Relaxed point defects in Ba2MoO5 (Pna21)

Each is one defect in a periodic cell, named by the atoms that it adds and removes. Nearby atoms may have rearranged, and its site needn't be the most stable one. Unless it was free, the lattice is the bulk crystal's, which may come from another functional.

One O vacancy (Ba32Mo16O79), relaxed in r2SCAN:
127
Lattice="7.4748 -11.3721 0 0 22.7442 0 -14.9496 11.3721 11.6518" pbc="T T T"
O 7.374 -0.035 0.042
O 6.176 -6.973 0.108
O 2.399 1.478 0.104
O 6.106 4.415 0.068
O 2.369 12.729 0.094
O 0.109 -0.027 0.17
Mo 1.381 0.784 1.405
O 4.024 3.437 1.436
O -1.732 6.738 1.367
O 4.038 14.835 1.417
O -1.721 18.09 1.373
O 2.026 10.345 1.465
Mo 1.281 12.138 1.519
Ba 4.865 12.235 1.465
O 0.122 13.574 1.472
Ba -0.218 20.256 1.451
Mo 5.171 -6.463 1.587
Ba 3.519 -3.28 1.579
Ba 5.142 0.921 1.578
Ba 1.409 4.675 1.56
Mo 5.151 4.898 1.582
Ba 3.538 8.089 1.551
Ba -0.2 8.938 1.562
Ba 1.444 16.02 1.559
O 1.939 -0.976 1.759
O 0.021 1.917 1.853
O 3.827 -5.721 2.797
O 3.817 5.652 2.788
O 2.296 1.33 2.932
O -1.198 4.402 2.899
O 2.396 12.743 2.888
O -1.221 15.748 2.891
O 1.306 -4.463 2.978
O 1.321 6.924 2.971
O -2.411 10.007 3.045
O -0.011 11.372 2.995
O -2.302 21.403 2.986
O -0.074 -1.961 4.121
O -1.996 0.948 4.192
O 1.685 -6.752 4.306
O 1.682 4.637 4.295
O -4.06 7.893 4.315
O -4.057 19.292 4.29
O -0.184 9.123 4.4
Mo -1.311 10.589 4.44
O -2.092 12.382 4.43
Ba -5.193 21.831 4.413
Ba 0.159 2.476 4.543
Ba -3.578 3.241 4.467
Mo -5.201 6.451 4.486
Ba -1.474 6.684 4.461
Ba -4.91 10.488 4.485
Ba 0.172 13.764 4.458
Ba -3.577 14.64 4.464
Mo -5.176 17.832 4.477
Ba -1.445 18.049 4.458
Mo -1.433 -0.812 4.553
O -3.879 5.71 5.722
O -3.831 17.088 5.682
O -2.482 -1.515 5.818
O -0.185 -0.005 5.779
O -6.32 7.018 5.771
O -2.416 9.988 5.811
O -6.261 18.368 5.798
O -1.362 4.42 5.89
O -1.338 15.797 5.894
O -7.488 22.717 5.859
O -5.02 24.049 5.941
O -5.149 12.723 5.958
O -3.454 3.458 7.24
O -5.453 10.362 7.22
O -3.443 14.818 7.213
O -9.193 18.103 7.199
O -9.179 29.468 7.206
Ba -2.352 12.288 7.297
O -7.281 13.577 7.326
Ba -7.673 20.311 7.332
Mo -6.135 23.495 7.334
O -7.294 24.938 7.341
Ba -2.447 0.925 7.442
Ba -6.05 4.696 7.354
Mo -2.324 4.912 7.398
Ba -3.947 8.087 7.381
Mo -6.102 12.158 7.444
Ba -6.045 16.069 7.377
Mo -2.317 16.276 7.392
Ba -3.951 19.429 7.397
O -5.457 21.689 7.385
Ba -7.65 8.944 7.483
O -3.648 5.658 8.625
O -3.661 17.016 8.6
O -5.043 1.341 8.743
O -7.383 11.374 8.732
O -4.977 12.72 8.732
O -8.694 15.746 8.702
O -8.706 27.104 8.712
O -6.159 6.946 8.807
O -6.17 18.302 8.829
O -9.939 21.387 8.833
O -7.527 22.74 8.849
O -9.889 10.038 8.857
O -5.805 4.631 10.104
O -5.787 15.987 10.113
Ba -7.321 2.409 10.159
O -11.541 7.897 10.151
O -7.723 9.151 10.222
Ba -12.578 10.428 10.164
O -9.529 12.398 10.166
O -11.545 19.278 10.16
Mo -8.852 21.948 10.181
Ba -8.935 6.65 10.294
Mo -8.875 10.595 10.333
Ba -7.318 13.793 10.311
Ba -11.036 14.667 10.277
Mo -12.674 17.819 10.321
Ba -8.939 18.036 10.274
O -7.67 20.53 10.267
Ba -12.606 21.808 10.314
O -9.511 23.742 10.344
Ba -11.032 26.008 10.311
Mo -12.663 29.178 10.323
O -11.35 17.069 11.536
O -11.312 28.432 11.515
O -10.02 10.041 11.647
O -13.78 18.352 11.624
O -9.879 21.358 11.609
O -13.754 29.701 11.643
